Relaxed point defects in NiSi2 (Fm-3m)

Each is one defect in a periodic cell, named by the atoms that it adds and removes. Nearby atoms may have rearranged, and its site needn't be the most stable one. Unless it was free, the lattice is the bulk crystal's, which may come from another functional.

Ir in place of one Ni atom (IrNi15Si32), relaxed in r2SCAN:
48
Lattice="-5.3845 5.3845 -5.3845 5.3845 5.3845 -5.3845 5.3845 -5.3845 -5.3845" pbc="T T T"
Si 4.049 4.049 -12.119
Ni 2.723 2.723 -10.769
Si 4.034 1.335 -9.434
Si 6.735 1.335 -9.434
Si 1.4 1.4 -9.369
Si 1.335 4.034 -9.434
Si 4.049 4.049 -9.419
Si 1.335 6.735 -9.434
Ni 5.384 2.662 -8.107
Ni 2.662 5.384 -8.107
Ni 2.723 0 -8.046
Ni 8.046 0 -8.046
Ni 0 2.723 -8.046
Ni 0 8.046 -8.046
Si 3.984 3.984 -6.785
Si 4.049 -1.35 -6.72
Si 6.72 -1.35 -6.72
Si 1.335 -1.335 -6.735
Si -1.335 1.335 -6.735
Si 1.335 1.335 -6.735
Si 4.049 1.35 -6.72
Si 6.72 1.35 -6.72
Si -1.35 4.049 -6.72
Si 1.35 4.049 -6.72
Si -1.35 6.72 -6.72
Si 1.35 6.72 -6.72
Ni 2.662 -2.662 -5.384
Ni 0 0 -5.384
Ni 5.384 0 -5.384
Ni -2.662 2.662 -5.384
Ni 2.662 2.662 -5.384
Ni 0 5.384 -5.384
Si 3.984 -3.984 -3.984
Si 4.049 -1.35 -4.049
Si 1.335 -1.335 -4.034
Si -1.335 1.335 -4.034
Si 1.335 1.335 -4.034
Si 4.049 1.35 -4.049
Si -3.984 3.984 -3.984
Si -1.35 4.049 -4.049
Si 1.35 4.049 -4.049
Si 3.984 3.984 -3.984
Ni 2.723 0 -2.723
Ni 0 2.723 -2.723
Si 1.4 -1.4 -1.4
Si -1.4 1.4 -1.4
Si 1.4 1.4 -1.4
Ir 0 0 0

Ir in place of one Si atom (IrNi16Si31), relaxed in r2SCAN:
48
Lattice="-5.3845 5.3845 -5.3845 5.3845 5.3845 -5.3845 5.3845 -5.3845 -5.3845" pbc="T T T"
Si 4.111 4.111 -12.188
Si 6.751 4.014 -12.091
Si 4.014 6.751 -12.091
Si 1.346 1.346 -11.952
Ni 2.845 2.845 -10.921
Ni 5.365 0.032 -10.736
Ni 8.096 2.66 -10.736
Ni 0.032 5.365 -10.736
Ni 2.66 8.096 -10.736
Si 1.346 -1.183 -9.423
Si -1.183 1.346 -9.423
Ir 1.346 1.346 -9.423
Si 3.875 1.346 -9.423
Si 6.731 1.346 -9.423
Si 1.346 3.875 -9.423
Si 4.063 4.063 -9.443
Si 1.346 6.731 -9.423
Ni 8.096 0.032 -8.109
Ni 5.365 2.66 -8.109
Ni 2.66 5.365 -8.109
Ni 0.032 8.096 -8.109
Ni 2.845 -0.152 -7.924
Ni -0.152 2.845 -7.924
Si 1.346 1.346 -6.894
Si 6.751 -1.322 -6.755
Si 3.965 3.965 -6.804
Si 6.71 4.014 -6.755
Si 4.014 6.71 -6.755
Si -1.322 6.751 -6.755
Si 4.111 -1.419 -6.658
Si 4.063 1.326 -6.706
Si 6.731 1.346 -6.731
Si -1.419 4.111 -6.658
Si 1.326 4.063 -6.706
Si 1.346 6.731 -6.731
Ni 5.232 5.232 -5.537
Ni 0.032 0.032 -5.403
Ni 2.66 2.66 -5.403
Si 4.014 4.014 -4.059
Si 1.346 -1.346 -4.038
Si 4.014 -1.322 -4.018
Si -1.346 1.346 -4.038
Si 1.346 1.346 -4.038
Si 4.038 1.346 -4.038
Si -1.322 4.014 -4.018
Si 1.346 4.038 -4.038
Ni 2.66 0.032 -2.673
Ni 0.032 2.66 -2.673
